Relaxed structures from a DFT study of an O vacancy holding one H in amorphous In-Zn oxide (In:Zn = 1:5)

They can include metastable forms and reference structures, such as a clean host or a free molecule. Learned potentials proposed many of the starting structures, and made any amorphous part.

A periodic cell (HIn12O77Zn60, charge +1), relaxed in r2SCAN:
150
Lattice="12.2385 0 0 0 12.2385 0 0 0 12.2385" pbc="T T T"
Zn 7.613 3.362 0.035
Zn 6.14 6.471 0.042
O 11.352 3.075 0.137
O 9.306 10.089 0.059
O 2.088 1.674 0.219
Zn 10.214 4.82 0.341
O 11.965 8.714 0.422
Zn 0.803 6.6 0.455
Zn 1.135 0.048 0.638
Zn 6.352 0.22 0.694
Zn 4.103 2.014 0.692
Zn 0.925 3.153 0.719
O 1.901 4.882 0.738
In 10.134 1.528 0.906
O 6.498 2.104 0.931
O 11.454 12.07 1.139
O 8.967 3.681 1.439
Zn 3.802 10.604 1.418
O 4.493 0.218 1.537
O 11.421 5.941 1.582
O 6.826 10.723 1.696
Zn 1.026 9.309 1.751
O 1.896 7.542 1.928
Zn 10.888 7.872 1.882
Zn 8.726 10.141 1.901
In 3.995 7.186 1.962
O 8.968 8.133 1.995
O 6.022 6.279 2.054
O 1.963 10.988 2.063
O 4.289 3.183 2.354
Zn 2.659 4.226 2.509
Zn 7.524 2.145 2.569
Zn 5.667 4.46 2.624
O 0.976 3.229 2.74
O 9.194 1.175 2.781
O 4.365 9.088 2.771
Zn 7.588 7.145 2.912
Zn 11.166 11.285 2.926
Zn 11.864 4.618 2.966
Zn 8.95 4.534 3.081
O 11.759 9.38 3.062
Zn 4.597 1.37 3.188
O 3.471 5.763 3.553
In 6.077 10.305 3.596
Zn 1.62 6.747 3.695
O 9.324 10.68 3.694
Zn 2.764 11.611 3.672
O 6.43 0.947 3.835
O 7.097 3.803 3.794
Zn 0.988 1.762 4
O 10.457 3.871 4.148
O 11.745 0.48 4.208
O 2.917 1.153 4.186
Zn 10.336 1.991 4.21
O 8.725 6.108 4.189
O 7.065 8.545 4.181
Zn 8.246 0.008 4.387
O 0.253 5.716 4.545
Zn 3.554 9.118 4.662
O 4.334 10.931 4.655
Zn 0.122 9.066 4.83
O 1.88 8.224 4.986
Zn 6.316 2.355 5.115
Zn 10.585 5.986 5.117
In 9.072 9.099 5.106
Zn 4.361 5.117 5.28
O 7.061 11.041 5.489
O 4.694 3.238 5.641
O 10.856 7.96 5.554
O 9.423 0.983 5.679
O 1.188 2.559 5.747
In 7.778 4.863 5.696
H 0.354 10.541 5.657
Zn 6.231 7.84 5.83
Zn 3.084 2.28 5.857
Zn 0.975 4.486 5.85
O 6.016 5.919 6.146
In 11.06 11.981 6.127
Zn 5.297 11.678 6.22
O 4.309 8.212 6.274
O 2.791 5.211 6.467
Zn 2.543 7.131 6.532
O 7.456 2.975 6.592
O 9.516 5.453 6.753
O 7.88 8.407 6.755
O 9.838 10.41 6.787
O 3.019 10.965 7.224
O 5.147 0.996 7.334
Zn 11.788 7.924 7.284
Zn 1.162 10.781 7.292
Zn 8.679 1.585 7.369
O 0.08 4.159 7.539
In 7.796 10.512 7.522
O 0.146 0.248 7.651
Zn 0.607 2.22 7.721
Zn 5.823 2.826 7.7
Zn 8.943 7.085 7.762
O 1.207 7.098 7.913
Zn 3.317 0.45 7.985
Zn 10.385 4.235 7.975
O 2.66 2.265 8.078
Zn 3.251 4.196 8.074
In 4.166 9.346 8.062
O 5.74 10.683 8.066
Zn 5.802 6.15 8.219
O 0.139 9.565 8.3
O 8.007 0.128 8.609
O 9.899 2.468 8.598
O 5.096 4.415 8.574
O 10.473 7.717 8.737
Zn 10.418 9.728 8.777
O 7.597 6.433 8.995
In 0.741 5.423 9.122
O 5.2 7.808 9.175
In 5.873 0.222 9.366
O 8.353 9.634 9.396
O 6.535 2.222 9.587
Zn 1.105 8.449 9.569
Zn 12.19 0.042 9.737
Zn 7.078 8.23 9.733
O 2.866 9.197 9.704
O 0.394 1.95 9.825
O 2.378 4.435 9.845
O 11.062 4.951 9.769
O 3.715 0.298 9.951
Zn 8.463 2.109 9.961
O 10.723 11.108 10.132
In 2.457 2.152 10.343
Zn 11.033 3.045 10.37
Zn 5.569 3.715 10.366
Zn 8.312 5.379 10.39
Zn 10.89 6.853 10.438
O 0.635 6.939 10.719
In 8.682 11.353 10.675
Zn 4.042 8.115 10.844
Zn 2.91 10.91 10.757
O 9.039 3.715 10.958
O 1.062 11.312 11.167
O 6.567 11.543 11.184
O 4.058 3.153 11.387
O 8.957 0.997 11.541
O 6.64 4.874 11.463
Zn 3.209 4.971 11.556
O 9.455 6.484 11.645
O 6.876 8.175 11.728
Zn 11.364 10.405 11.911
O 4.17 9.81 11.968
O 4.126 6.659 12.106
Zn 8.814 8.187 12.227
Zn 6.123 9.889 12.165

A periodic cell (HIn12O77Zn60, charge +1), relaxed in HSE06:
150
Lattice="12.2385 0 0 0 12.2385 0 0 0 12.2385" pbc="T T T"
Zn 7.619 3.37 0.039
Zn 6.123 6.463 0.044
O 11.344 3.06 0.141
O 9.283 10.09 0.06
O 2.076 1.674 0.203
Zn 10.21 4.818 0.346
O 11.955 8.72 0.421
Zn 0.8 6.593 0.462
Zn 1.139 0.034 0.623
Zn 6.335 0.217 0.692
Zn 4.073 2.013 0.685
Zn 0.917 3.149 0.727
O 1.899 4.874 0.739
In 10.138 1.514 0.886
O 6.517 2.096 0.932
O 11.456 12.068 1.135
O 8.959 3.699 1.439
Zn 3.811 10.59 1.418
O 4.484 0.218 1.534
O 11.422 5.937 1.587
O 6.803 10.713 1.713
Zn 1.02 9.301 1.752
O 1.899 7.537 1.932
Zn 10.883 7.873 1.873
Zn 8.703 10.125 1.906
In 3.987 7.175 1.964
O 8.96 8.125 1.987
O 6.013 6.278 2.053
O 1.975 10.978 2.057
O 4.295 3.181 2.337
Zn 2.667 4.222 2.504
Zn 7.537 2.138 2.566
Zn 5.684 4.449 2.607
O 0.983 3.23 2.744
O 9.214 1.177 2.753
O 4.366 9.063 2.775
Zn 7.587 7.144 2.924
Zn 11.166 11.295 2.931
Zn 11.87 4.617 2.98
Zn 8.958 4.511 3.099
O 11.758 9.388 3.058
Zn 4.611 1.372 3.176
O 3.469 5.763 3.55
In 6.068 10.278 3.602
Zn 1.627 6.749 3.706
O 9.317 10.676 3.695
Zn 2.771 11.615 3.663
O 6.443 0.961 3.844
O 7.102 3.806 3.793
Zn 1.002 1.77 4.014
O 10.466 3.859 4.149
O 11.751 0.483 4.218
O 2.929 1.15 4.183
Zn 10.334 1.979 4.199
O 8.718 6.096 4.192
O 7.072 8.546 4.191
Zn 8.239 0.002 4.392
O 0.246 5.723 4.553
O 4.334 10.916 4.641
Zn 3.561 9.099 4.671
Zn 0.11 9.062 4.823
O 1.873 8.229 4.994
Zn 6.321 2.381 5.11
Zn 10.573 6.004 5.117
In 9.065 9.128 5.126
Zn 4.36 5.127 5.298
O 7.054 11.026 5.485
O 4.694 3.248 5.63
O 10.837 7.98 5.559
H 0.338 10.564 5.644
O 9.423 0.976 5.673
In 7.779 4.872 5.698
O 1.205 2.57 5.751
Zn 6.238 7.845 5.844
Zn 3.097 2.275 5.854
Zn 0.978 4.495 5.863
O 6.03 5.925 6.149
In 11.058 11.99 6.127
Zn 5.294 11.668 6.215
O 4.308 8.216 6.291
O 2.794 5.223 6.477
Zn 2.53 7.138 6.544
O 7.459 2.994 6.588
O 9.508 5.457 6.752
O 7.883 8.427 6.762
O 9.828 10.434 6.784
O 3.024 10.962 7.232
O 5.151 0.994 7.322
Zn 11.776 7.93 7.296
Zn 1.164 10.789 7.288
Zn 8.681 1.594 7.358
O 0.088 4.16 7.55
In 7.791 10.524 7.528
O 0.138 0.247 7.64
Zn 0.621 2.22 7.724
Zn 5.833 2.821 7.702
Zn 8.941 7.089 7.764
O 1.189 7.088 7.918
Zn 3.342 0.443 8.003
Zn 10.394 4.238 7.971
O 2.667 2.257 8.084
Zn 3.25 4.191 8.08
In 4.176 9.353 8.067
O 5.741 10.689 8.07
Zn 5.81 6.142 8.232
O 0.143 9.566 8.292
O 8 0.131 8.599
O 9.893 2.473 8.588
O 5.095 4.409 8.573
O 10.463 7.733 8.743
Zn 10.418 9.742 8.772
O 7.602 6.433 8.999
In 0.738 5.423 9.129
O 5.201 7.814 9.168
In 5.886 0.222 9.364
O 8.342 9.651 9.391
O 6.537 2.212 9.584
Zn 1.114 8.445 9.558
Zn 12.19 0.037 9.736
Zn 7.08 8.23 9.726
O 2.876 9.193 9.694
O 0.4 1.947 9.825
O 2.366 4.437 9.84
O 11.068 4.954 9.765
O 3.734 0.303 9.958
Zn 8.469 2.105 9.956
O 10.717 11.106 10.139
In 2.454 2.15 10.336
Zn 11.032 3.05 10.367
Zn 5.567 3.7 10.364
Zn 8.309 5.386 10.411
Zn 10.895 6.855 10.433
O 0.636 6.937 10.719
Zn 2.919 10.906 10.744
In 8.682 11.349 10.675
Zn 4.057 8.121 10.843
O 9.038 3.709 10.952
O 1.075 11.313 11.152
O 6.576 11.548 11.18
O 4.045 3.148 11.373
O 8.979 0.986 11.524
O 6.632 4.869 11.46
Zn 3.195 4.965 11.554
O 9.463 6.489 11.643
O 6.864 8.168 11.718
Zn 11.341 10.411 11.924
O 4.18 9.815 11.962
O 4.115 6.661 12.113
Zn 8.794 8.181 12.229
Zn 6.133 9.891 12.16

A periodic cell (HIn12O77Zn60, charge -1), relaxed in r2SCAN:
150
Lattice="12.2385 0 0 0 12.2385 0 0 0 12.2385" pbc="T T T"
Zn 7.633 3.344 0.017
O 11.337 3.084 0.133
Zn 6.128 6.452 0.081
O 9.302 10.064 0.064
O 2.07 1.702 0.192
Zn 10.225 4.839 0.359
O 11.977 8.725 0.435
Zn 0.79 6.635 0.464
Zn 1.131 0.054 0.578
Zn 6.383 0.229 0.671
Zn 4.08 2.028 0.688
Zn 0.917 3.183 0.698
O 1.893 4.907 0.712
In 10.139 1.516 0.904
O 6.514 2.116 0.93
O 11.433 12.046 1.076
O 8.969 3.707 1.422
O 4.532 0.235 1.455
Zn 3.802 10.638 1.456
O 11.418 5.959 1.599
O 6.831 10.71 1.695
Zn 1.056 9.36 1.755
O 1.883 7.56 1.939
Zn 10.919 7.91 1.942
Zn 8.727 10.114 1.906
O 1.964 11.061 1.924
In 3.982 7.221 2.015
O 8.98 8.101 1.984
O 6.013 6.278 2.086
O 4.283 3.171 2.352
Zn 2.671 4.26 2.485
Zn 7.524 2.129 2.571
Zn 5.659 4.443 2.616
O 0.985 3.285 2.707
O 9.195 1.179 2.775
O 4.32 9.126 2.804
Zn 7.61 7.13 2.93
Zn 11.204 11.263 2.891
Zn 11.837 4.621 2.981
Zn 8.954 4.487 3.099
O 11.817 9.371 3.092
Zn 4.613 1.251 3.156
O 3.444 5.772 3.562
In 6.077 10.277 3.6
Zn 1.541 6.815 3.714
O 9.338 10.654 3.675
O 6.461 0.934 3.834
O 7.087 3.791 3.791
Zn 2.507 11.591 3.804
Zn 1.018 1.794 3.923
O 11.806 0.524 4.045
O 2.93 1.16 4.091
Zn 10.395 1.937 4.223
O 10.453 3.821 4.15
O 8.72 6.068 4.192
O 7.072 8.528 4.187
Zn 8.299 12.229 4.393
O 0.22 5.699 4.551
O 4.461 11.029 4.648
Zn 3.37 9.335 4.743
H 1.833 10.492 4.681
Zn 0.121 9.357 4.954
Zn 6.306 2.343 5.101
Zn 10.569 6.04 5.128
O 1.781 8.183 5.061
In 9.044 9.138 5.175
Zn 4.34 5.116 5.264
O 7.153 11.022 5.516
O 10.808 7.974 5.562
O 9.57 0.854 5.68
O 1.224 2.559 5.698
O 4.705 3.241 5.652
In 7.767 4.838 5.7
Zn 3.106 2.256 5.777
Zn 0.977 4.478 5.835
Zn 6.169 7.849 5.816
In 11.2 11.713 5.983
O 6 5.908 6.132
O 4.265 8.258 6.245
Zn 5.382 11.707 6.2
O 2.789 5.203 6.474
Zn 2.519 7.123 6.524
O 7.5 2.912 6.569
O 9.497 5.436 6.756
O 7.801 8.37 6.785
O 9.753 10.362 6.902
Zn 1.1 10.733 7.194
O 5.147 0.99 7.341
Zn 8.79 1.483 7.322
Zn 11.798 7.985 7.255
O 2.969 10.929 7.262
O 0.08 4.121 7.52
O 0.149 0.245 7.635
In 7.761 10.483 7.585
Zn 0.597 2.178 7.671
Zn 5.88 2.799 7.706
Zn 8.932 7.085 7.751
O 1.188 7.093 7.924
Zn 3.299 0.424 7.96
Zn 3.27 4.153 8.049
Zn 10.384 4.211 7.953
O 2.653 2.244 8.073
In 4.144 9.335 8.064
O 5.713 10.684 8.082
Zn 5.801 6.143 8.199
O 0.146 9.572 8.364
O 7.996 0.133 8.648
O 9.889 2.453 8.586
O 5.116 4.394 8.556
O 10.467 7.71 8.717
Zn 10.403 9.729 8.774
O 7.592 6.408 8.996
In 0.739 5.406 9.096
O 5.188 7.784 9.173
In 5.852 0.219 9.379
O 8.316 9.603 9.457
O 6.517 2.217 9.606
Zn 1.104 8.434 9.589
Zn 12.203 0.008 9.655
O 11.059 4.937 9.743
O 2.874 9.167 9.729
O 0.378 1.952 9.82
O 2.392 4.444 9.818
Zn 7.059 8.189 9.757
O 3.71 0.292 9.944
Zn 8.455 2.066 9.928
O 10.704 11.111 10.135
In 2.441 2.149 10.321
Zn 11.025 3.033 10.357
Zn 5.564 3.724 10.368
Zn 8.315 5.355 10.382
Zn 10.887 6.842 10.404
O 0.625 6.915 10.723
In 8.676 11.338 10.694
Zn 2.913 10.896 10.761
O 9.03 3.683 10.923
Zn 4.053 8.113 10.872
O 1.062 11.323 11.101
O 6.56 11.526 11.184
O 4.047 3.163 11.376
O 6.642 4.873 11.47
Zn 3.2 4.985 11.54
O 8.919 0.991 11.565
O 9.461 6.465 11.625
O 6.867 8.153 11.755
Zn 11.37 10.404 11.894
O 4.17 9.81 11.988
O 4.123 6.661 12.141
Zn 8.821 8.163 12.226
Zn 6.118 9.878 12.189

A periodic cell (HIn12O77Zn60, charge -1), relaxed in HSE06:
150
Lattice="12.2385 0 0 0 12.2385 0 0 0 12.2385" pbc="T T T"
Zn 7.637 3.355 0.021
O 11.323 3.07 0.147
Zn 6.109 6.445 0.083
O 9.28 10.065 0.065
O 2.054 1.703 0.179
Zn 10.216 4.843 0.371
O 11.969 8.725 0.426
Zn 0.787 6.628 0.469
Zn 1.136 0.039 0.564
Zn 6.364 0.227 0.667
Zn 4.045 2.026 0.683
Zn 0.905 3.18 0.708
O 1.89 4.899 0.711
In 10.146 1.492 0.88
O 6.539 2.105 0.931
O 11.436 12.038 1.071
O 4.524 0.237 1.449
O 8.944 3.751 1.423
Zn 3.808 10.626 1.45
O 11.42 5.956 1.604
O 6.809 10.698 1.708
Zn 1.048 9.348 1.754
O 1.883 7.552 1.945
Zn 10.91 7.909 1.925
Zn 8.703 10.097 1.911
O 1.971 11.048 1.913
In 3.973 7.212 2.019
O 8.968 8.091 1.974
O 6.002 6.278 2.085
O 4.292 3.17 2.335
Zn 2.681 4.259 2.478
Zn 7.542 2.128 2.568
Zn 5.676 4.433 2.602
O 9.218 1.187 2.741
O 0.995 3.29 2.711
O 4.317 9.107 2.803
Zn 7.608 7.125 2.943
Zn 11.205 11.273 2.898
Zn 11.845 4.62 2.996
Zn 4.631 1.251 3.145
Zn 8.963 4.467 3.124
O 11.805 9.373 3.075
O 3.443 5.774 3.561
In 6.066 10.244 3.6
Zn 1.545 6.82 3.73
O 9.327 10.65 3.673
O 6.48 0.95 3.845
O 7.092 3.796 3.794
Zn 2.518 11.59 3.784
Zn 1.036 1.805 3.934
O 11.825 0.531 4.042
O 2.945 1.154 4.088
O 10.463 3.805 4.148
Zn 10.399 1.92 4.21
O 8.713 6.06 4.2
O 7.075 8.526 4.196
Zn 8.293 12.221 4.4
O 0.21 5.705 4.561
O 4.475 11.022 4.633
H 1.855 10.485 4.683
Zn 3.361 9.336 4.761
Zn 0.095 9.356 4.937
Zn 6.315 2.37 5.098
Zn 10.557 6.061 5.131
O 1.762 8.187 5.077
In 9.032 9.169 5.196
Zn 4.34 5.127 5.281
O 7.155 11.001 5.517
O 4.706 3.251 5.641
O 10.784 7.992 5.569
O 9.575 0.841 5.67
O 1.245 2.572 5.703
In 7.767 4.849 5.707
Zn 3.121 2.252 5.764
Zn 0.98 4.486 5.849
Zn 6.172 7.854 5.829
In 11.207 11.707 5.98
O 6.011 5.915 6.138
Zn 5.392 11.699 6.192
O 4.26 8.266 6.262
O 2.793 5.215 6.485
Zn 2.504 7.131 6.538
O 7.505 2.932 6.566
O 9.49 5.439 6.758
O 7.8 8.386 6.792
O 9.738 10.38 6.908
Zn 1.109 10.754 7.217
O 5.157 0.988 7.326
Zn 8.801 1.487 7.31
Zn 11.786 7.985 7.265
O 2.98 10.929 7.269
O 0.087 4.121 7.53
O 0.136 0.248 7.633
In 7.758 10.491 7.595
Zn 0.612 2.177 7.674
Zn 5.893 2.793 7.71
Zn 8.929 7.09 7.753
O 1.169 7.079 7.929
Zn 3.33 0.421 7.977
Zn 10.392 4.213 7.95
O 2.659 2.236 8.087
Zn 3.27 4.147 8.054
In 4.154 9.344 8.068
O 5.715 10.69 8.089
Zn 5.808 6.132 8.213
O 0.152 9.567 8.355
O 7.991 0.135 8.64
O 9.884 2.458 8.576
O 5.116 4.386 8.556
O 10.457 7.726 8.723
Zn 10.408 9.743 8.764
O 7.596 6.407 8.999
In 0.735 5.402 9.103
O 5.186 7.788 9.165
In 5.865 0.218 9.377
O 8.302 9.616 9.456
O 6.517 2.206 9.604
Zn 1.115 8.425 9.576
Zn 12.193 0.013 9.66
O 11.064 4.941 9.74
Zn 7.057 8.187 9.748
O 2.882 9.163 9.718
O 0.381 1.956 9.829
O 2.382 4.449 9.813
O 3.732 0.298 9.949
Zn 8.459 2.062 9.921
O 10.7 11.104 10.141
In 2.435 2.147 10.316
Zn 11.019 3.041 10.361
Zn 5.559 3.706 10.366
Zn 8.31 5.363 10.404
Zn 10.893 6.844 10.398
O 0.627 6.911 10.721
Zn 2.921 10.895 10.744
In 8.677 11.332 10.692
O 9.026 3.678 10.916
Zn 4.066 8.119 10.871
O 1.076 11.33 11.084
O 6.57 11.533 11.18
O 4.032 3.157 11.364
O 8.948 0.979 11.54
O 6.629 4.869 11.465
Zn 3.186 4.981 11.538
O 9.469 6.473 11.621
O 6.852 8.145 11.744
Zn 11.347 10.406 11.906
O 4.181 9.817 11.977
O 4.11 6.666 12.149
Zn 8.797 8.159 12.226
Zn 6.128 9.881 12.181

A periodic cell (HIn12O77Zn60, charge +1), relaxed in r2SCAN:
150
Lattice="12.2385 0 0 0 12.2385 0 0 0 12.2385" pbc="T T T"
Zn 6.135 6.455 0.003
O 11.353 3.174 0.055
O 2.119 1.651 0.196
Zn 10.203 4.871 0.271
Zn 0.806 6.426 0.533
Zn 6.323 0.196 0.59
Zn 1.187 0.042 0.716
Zn 4.159 2.013 0.692
Zn 0.911 3.089 0.661
O 1.935 4.822 0.714
In 10.037 1.684 0.847
O 6.457 2.095 0.816
O 11.443 0.08 1.027
O 8.972 3.695 1.316
O 4.497 0.188 1.467
O 11.378 5.996 1.578
Zn 3.718 10.64 1.577
O 11.561 9.544 1.669
O 6.815 10.731 1.652
Zn 8.691 10.12 1.805
In 3.98 7.174 1.935
O 1.829 7.524 1.916
O 8.807 8.106 1.901
Zn 1.175 9.301 1.922
O 5.962 6.201 1.998
Zn 10.704 7.78 2.236
O 1.909 11.028 2.263
O 4.241 3.047 2.417
Zn 7.32 2.033 2.529
Zn 2.648 4.133 2.489
Zn 5.562 4.405 2.633
O 9.07 1.219 2.719
O 0.931 3.214 2.671
Zn 11.131 11.352 2.708
O 4.33 9.045 2.776
Zn 11.801 4.575 2.918
Zn 7.479 7.111 2.874
Zn 8.828 4.418 3.018
Zn 4.393 1.095 3.221
O 3.487 5.691 3.489
O 9.399 10.722 3.531
In 6.03 10.354 3.553
O 7.02 3.71 3.736
Zn 1.671 6.625 3.716
O 6.313 0.841 3.815
Zn 0.956 1.775 3.943
O 11.697 0.525 4.011
Zn 10.292 1.972 4.141
O 10.378 3.849 4.063
O 8.605 6.022 4.093
O 6.995 8.558 4.107
O 10.714 8.032 4.241
Zn 8.286 0.009 4.304
O 2.782 0.987 4.267
Zn 2.16 11.41 4.269
O 0.222 5.644 4.475
Zn 3.594 9.091 4.679
O 4.311 10.915 4.653
Zn 10.526 6.078 4.928
In 9.017 9.133 4.9
O 1.974 8.088 4.959
Zn 6.244 2.292 5.066
Zn 0.11 8.767 5.084
Zn 4.364 5.079 5.282
O 0.673 10.606 5.326
O 7.16 11.015 5.419
O 9.496 0.901 5.629
O 1.106 2.565 5.716
O 4.647 3.19 5.654
In 7.797 4.82 5.663
Zn 3.011 2.25 5.821
Zn 0.934 4.495 5.846
Zn 6.271 7.818 5.794
In 11.203 11.896 5.942
O 6.031 5.889 6.105
H 11.883 7.419 6.126
Zn 5.32 11.606 6.195
O 4.369 8.198 6.297
O 2.773 5.203 6.432
O 7.47 2.925 6.51
O 9.586 5.509 6.634
Zn 2.627 7.122 6.607
O 7.979 8.383 6.623
O 9.989 10.284 6.635
O 3.124 10.968 7.233
O 5.202 0.947 7.307
Zn 8.779 1.581 7.284
Zn 1.25 10.807 7.306
In 7.925 10.499 7.418
O 0.136 0.22 7.609
Zn 5.832 2.804 7.635
O 0.177 4.205 7.599
Zn 12.135 7.931 7.552
Zn 0.591 2.194 7.705
Zn 9.041 7.124 7.69
Zn 10.47 4.321 7.904
Zn 3.367 0.46 7.982
O 2.66 2.253 8.044
Zn 3.236 4.186 8.045
O 5.858 10.632 8.005
In 4.231 9.345 8.075
Zn 5.827 6.139 8.187
O 1.589 7.151 8.255
O 0.286 9.616 8.441
O 8.099 0.112 8.541
O 9.945 2.548 8.509
O 5.098 4.401 8.516
O 10.569 7.732 8.702
Zn 10.512 9.746 8.733
O 7.656 6.457 8.889
In 0.8 5.471 9.216
O 5.236 7.786 9.17
In 5.935 0.185 9.286
O 8.432 9.612 9.3
O 6.557 2.196 9.514
Zn 7.115 8.247 9.667
Zn 12.225 12.237 9.73
O 0.415 1.901 9.817
O 11.115 4.998 9.773
Zn 1.237 8.569 9.815
O 2.995 9.305 9.767
Zn 8.491 2.106 9.862
O 2.405 4.411 9.864
O 3.744 0.309 9.956
O 10.766 11.089 10.142
In 2.484 2.141 10.329
Zn 11.043 3.051 10.297
Zn 5.573 3.672 10.295
Zn 8.291 5.37 10.296
Zn 10.848 6.883 10.413
In 8.702 11.344 10.594
O 9.022 3.714 10.86
O 0.52 7.135 10.943
Zn 4.122 8.154 10.866
Zn 2.974 10.967 10.863
O 6.578 11.485 11.108
O 1.063 11.181 11.299
O 4.094 3.139 11.374
O 6.625 4.884 11.366
O 8.953 1.001 11.458
Zn 3.278 4.945 11.554
O 9.408 6.478 11.586
O 6.831 8.177 11.658
O 4.108 6.661 12.09
O 4.128 9.806 12.112
Zn 11.295 10.623 12.069
Zn 7.587 3.371 12.192
Zn 8.767 8.171 12.174
Zn 6.074 9.877 12.182
O 9.316 10.064 12.21

A periodic cell (HIn12O77Zn60, charge +1), relaxed in HSE06:
150
Lattice="12.2385 0 0 0 12.2385 0 0 0 12.2385" pbc="T T T"
Zn 6.118 6.45 0.005
O 11.35 3.163 0.054
O 2.108 1.655 0.181
Zn 10.204 4.868 0.273
Zn 0.805 6.427 0.541
Zn 6.309 0.197 0.584
Zn 1.181 0.04 0.697
Zn 4.141 2.015 0.686
Zn 0.907 3.091 0.668
O 1.933 4.821 0.715
In 10.035 1.685 0.832
O 6.473 2.09 0.816
O 11.438 0.086 1.027
O 8.98 3.696 1.318
O 4.492 0.193 1.46
O 11.378 5.997 1.586
Zn 3.732 10.634 1.581
O 11.552 9.546 1.668
O 6.794 10.724 1.669
Zn 8.671 10.108 1.805
In 3.973 7.166 1.938
O 1.832 7.529 1.919
O 8.794 8.098 1.894
Zn 1.164 9.302 1.897
O 5.953 6.203 1.998
Zn 10.688 7.783 2.243
O 1.916 11.016 2.249
O 4.245 3.049 2.403
Zn 7.328 2.022 2.528
Zn 2.655 4.135 2.485
Zn 5.577 4.397 2.615
O 9.086 1.222 2.7
O 0.939 3.219 2.675
Zn 11.116 11.369 2.71
O 4.335 9.023 2.778
Zn 11.81 4.578 2.932
Zn 7.478 7.105 2.888
Zn 8.842 4.392 3.033
Zn 4.402 1.094 3.213
O 3.482 5.697 3.487
O 9.385 10.72 3.527
In 6.029 10.325 3.561
O 7.026 3.71 3.726
Zn 1.675 6.636 3.726
O 6.322 0.854 3.827
O 11.707 0.525 4.022
Zn 0.966 1.785 3.952
Zn 10.29 1.96 4.136
O 10.391 3.838 4.066
O 8.602 6.006 4.096
O 7.004 8.555 4.117
O 10.692 8.045 4.248
Zn 2.145 11.415 4.245
Zn 8.28 0.006 4.309
O 2.789 0.981 4.265
O 0.222 5.654 4.484
O 4.319 10.9 4.643
Zn 3.604 9.075 4.685
Zn 10.52 6.087 4.933
In 9.015 9.152 4.911
O 1.968 8.097 4.967
Zn 6.249 2.319 5.059
Zn 0.1 8.774 5.081
Zn 4.364 5.084 5.3
O 0.663 10.611 5.317
O 7.156 11 5.417
O 9.497 0.895 5.626
O 1.123 2.576 5.716
O 4.647 3.196 5.652
In 7.799 4.83 5.667
Zn 3.021 2.239 5.819
Zn 6.279 7.823 5.808
Zn 0.941 4.5 5.855
In 11.201 11.901 5.943
O 6.044 5.894 6.108
H 11.869 7.431 6.122
Zn 5.322 11.6 6.19
O 4.368 8.201 6.314
O 2.779 5.212 6.444
O 7.473 2.945 6.504
O 9.576 5.511 6.637
Zn 2.615 7.127 6.613
O 7.987 8.4 6.626
O 9.979 10.303 6.625
O 3.123 10.961 7.246
O 5.209 0.942 7.305
Zn 8.781 1.587 7.276
Zn 1.247 10.803 7.29
In 7.922 10.506 7.42
O 0.132 0.217 7.596
Zn 5.842 2.8 7.637
O 0.179 4.204 7.602
Zn 12.116 7.922 7.568
Zn 0.607 2.19 7.704
Zn 9.034 7.127 7.695
Zn 10.474 4.32 7.902
Zn 3.39 0.449 8
O 2.67 2.243 8.045
Zn 3.241 4.176 8.05
O 5.858 10.636 8.008
In 4.238 9.353 8.08
Zn 5.833 6.133 8.2
O 1.565 7.138 8.254
O 0.283 9.617 8.434
O 8.095 0.111 8.532
O 9.937 2.552 8.506
O 5.102 4.396 8.517
O 10.555 7.743 8.713
Zn 10.511 9.756 8.733
O 7.657 6.459 8.897
In 0.803 5.461 9.213
O 5.236 7.793 9.164
In 5.949 0.185 9.281
O 8.423 9.628 9.294
O 6.56 2.187 9.512
Zn 7.114 8.25 9.661
Zn 12.227 12.229 9.729
O 0.426 1.895 9.813
O 11.128 4.998 9.768
Zn 1.242 8.565 9.801
O 3.002 9.294 9.761
Zn 8.496 2.108 9.865
O 2.397 4.409 9.859
O 3.756 0.311 9.963
O 10.758 11.09 10.149
In 2.484 2.135 10.324
Zn 11.049 3.054 10.293
Zn 5.574 3.66 10.295
Zn 8.288 5.381 10.32
Zn 10.864 6.878 10.411
In 8.701 11.344 10.592
O 9.024 3.715 10.86
O 0.528 7.132 10.943
Zn 4.134 8.156 10.869
Zn 2.979 10.959 10.853
O 6.585 11.491 11.102
O 1.069 11.182 11.289
O 8.97 0.994 11.449
O 4.084 3.136 11.361
O 6.619 4.88 11.369
Zn 3.263 4.94 11.552
O 9.422 6.486 11.584
O 6.817 8.173 11.649
O 4.098 6.662 12.099
O 4.135 9.81 12.108
Zn 11.269 10.635 12.079
Zn 7.595 3.381 12.2
Zn 8.748 8.167 12.176
Zn 6.081 9.882 12.18
O 9.294 10.065 12.207
